Relaxed structures: Fm-3m Co2MnSi(110) on I4/mmm In(001)

3 cells of Co2MnSi(110) on 6 of In(001), with [1-1-2] along [100]; the film is strained by +2.8% and −3.1% in the plane and +0.2% along its normal. The learned potential PET-MAD placed the film on the substrate, for up to three pairs of terminations. DFT then relaxed up to 6 Å on each side of the interface, with the rest of the substrate held and the rest of the film rigid, and the same atoms of each slab alone.

The interface (36 Co, 30 In, 18 Mn and 18 Si atoms), relaxed in r2SCAN+rVV10:
102
Lattice="6.614 0 0 0 9.921 0 0 0 35.84" pbc="T T F"
In 0.001 3.306 7.133
In 3.308 3.306 7.133
In 0.001 6.613 7.133
In 3.308 6.613 7.133
In 0.001 9.92 7.133
In 3.308 9.92 7.133
In 1.654 1.648 9.491
In 4.961 1.648 9.491
In 1.654 4.955 9.491
In 4.961 4.955 9.491
In 1.654 8.262 9.491
In 4.961 8.262 9.491
In 0 0 11.848
In 3.307 0 11.848
In 0 3.307 11.848
In 3.307 3.307 11.848
In 0 6.614 11.848
In 3.307 6.614 11.848
In 1.636 1.662 14.026
In 4.941 1.667 14.131
In 1.895 5.013 14.242
In 5.239 5.011 14.176
In 1.469 8.248 14.239
In 4.742 8.243 14.167
In 2.377 0.122 16.535
In 1.001 3.231 16.535
In 4.299 3.393 16.524
In 0.011 6.638 16.49
In 3.336 6.655 16.491
In 5.685 9.897 16.514
Mn 0.588 0.037 18.834
Mn 2.763 3.342 18.835
Mn 4.982 6.65 18.816
Co 2.846 0.842 18.946
Co 0.503 2.538 18.945
Co 5.04 4.135 18.92
Co 2.718 5.855 18.91
Co 0.634 7.444 18.907
Co 4.924 9.167 18.913
Si 4.982 1.69 19.077
Si 0.575 4.991 19.064
Si 2.775 8.307 19.065
Mn 3.885 0.033 20.929
Co 6.113 0.857 20.914
Si 1.675 1.69 20.869
Co 3.851 2.523 20.915
Mn 6.08 3.346 20.93
Co 1.7 4.166 20.911
Si 3.878 4.998 20.852
Co 6.056 5.828 20.903
Mn 1.675 6.65 20.915
Co 3.909 7.473 20.903
Si 6.086 8.302 20.85
Co 1.65 9.135 20.91
Mn 0.575 0.036 22.895
Co 2.783 0.884 22.881
Si 4.983 1.691 22.888
Co 0.569 2.498 22.881
Mn 2.777 3.345 22.895
Co 4.983 4.193 22.88
Si 0.571 5 22.886
Co 2.773 5.806 22.875
Mn 4.983 6.651 22.89
Co 0.578 7.497 22.875
Si 2.78 8.302 22.886
Co 4.982 9.111 22.88
Mn 3.876 0.032 24.856
Co 6.081 0.858 24.856
Si 1.672 1.685 24.856
Co 3.876 2.512 24.856
Mn 6.081 3.339 24.856
Co 1.672 4.165 24.856
Si 3.876 4.992 24.856
Co 6.081 5.819 24.856
Mn 1.672 6.646 24.856
Co 3.876 7.472 24.856
Si 6.081 8.299 24.856
Co 1.672 9.126 24.856
Mn 0.569 0.032 26.83
Co 2.774 0.858 26.83
Si 4.979 1.685 26.83
Co 0.569 2.512 26.83
Mn 2.774 3.339 26.83
Co 4.979 4.165 26.83
Si 0.569 4.992 26.83
Co 2.774 5.819 26.83
Mn 4.979 6.646 26.83
Co 0.569 7.472 26.83
Si 2.774 8.299 26.83
Co 4.979 9.126 26.83
Mn 3.876 0.032 28.804
Co 6.081 0.858 28.804
Si 1.672 1.685 28.804
Co 3.876 2.512 28.804
Mn 6.081 3.339 28.804
Co 1.672 4.165 28.804
Si 3.876 4.992 28.804
Co 6.081 5.819 28.804
Mn 1.672 6.646 28.804
Co 3.876 7.472 28.804
Si 6.081 8.299 28.804
Co 1.672 9.126 28.804

The strained slab of Fm-3m Co2MnSi(110) alone (36 Co, 18 Mn and 18 Si atoms), relaxed in r2SCAN+rVV10:
72
Lattice="6.614 0 0 0 9.921 0 0 0 23.04" pbc="T T F"
Mn 0.554 0.031 6.521
Mn 2.759 3.338 6.521
Mn 4.964 6.645 6.521
Co 2.824 0.827 6.584
Co 0.49 2.541 6.584
Co 5.029 4.134 6.584
Co 2.694 5.848 6.584
Co 0.619 7.441 6.584
Co 4.899 9.155 6.584
Si 4.964 1.684 6.67
Si 0.554 4.991 6.67
Si 2.759 8.298 6.67
Si 1.657 1.684 8.517
Si 3.861 4.991 8.517
Si 6.066 8.298 8.517
Mn 3.861 0.031 8.571
Co 6.084 0.862 8.568
Co 3.843 2.507 8.568
Mn 6.066 3.338 8.571
Co 1.675 4.168 8.568
Co 6.048 5.814 8.568
Mn 1.657 6.645 8.571
Co 3.879 7.475 8.568
Co 1.639 9.121 8.568
Mn 0.554 0.031 10.542
Co 2.764 0.875 10.532
Si 4.964 1.684 10.531
Co 0.55 2.493 10.532
Mn 2.759 3.338 10.542
Co 4.969 4.182 10.532
Si 0.554 4.991 10.531
Co 2.754 5.8 10.532
Mn 4.964 6.645 10.542
Co 0.559 7.489 10.532
Si 2.759 8.298 10.531
Co 4.959 9.107 10.532
Mn 3.861 0.031 12.507
Co 6.066 0.857 12.507
Si 1.657 1.684 12.507
Co 3.861 2.511 12.507
Mn 6.066 3.338 12.507
Co 1.657 4.164 12.507
Si 3.861 4.991 12.507
Co 6.066 5.818 12.507
Mn 1.657 6.645 12.507
Co 3.861 7.471 12.507
Si 6.066 8.298 12.507
Co 1.657 9.125 12.507
Mn 0.554 0.031 14.481
Co 2.759 0.857 14.481
Si 4.964 1.684 14.481
Co 0.554 2.511 14.481
Mn 2.759 3.338 14.481
Co 4.964 4.164 14.481
Si 0.554 4.991 14.481
Co 2.759 5.818 14.481
Mn 4.964 6.645 14.481
Co 0.554 7.471 14.481
Si 2.759 8.298 14.481
Co 4.964 9.125 14.481
Mn 3.861 0.031 16.455
Co 6.066 0.857 16.455
Si 1.657 1.684 16.455
Co 3.861 2.511 16.455
Mn 6.066 3.338 16.455
Co 1.657 4.164 16.455
Si 3.861 4.991 16.455
Co 6.066 5.818 16.455
Mn 1.657 6.645 16.455
Co 3.861 7.471 16.455
Si 6.066 8.298 16.455
Co 1.657 9.125 16.455
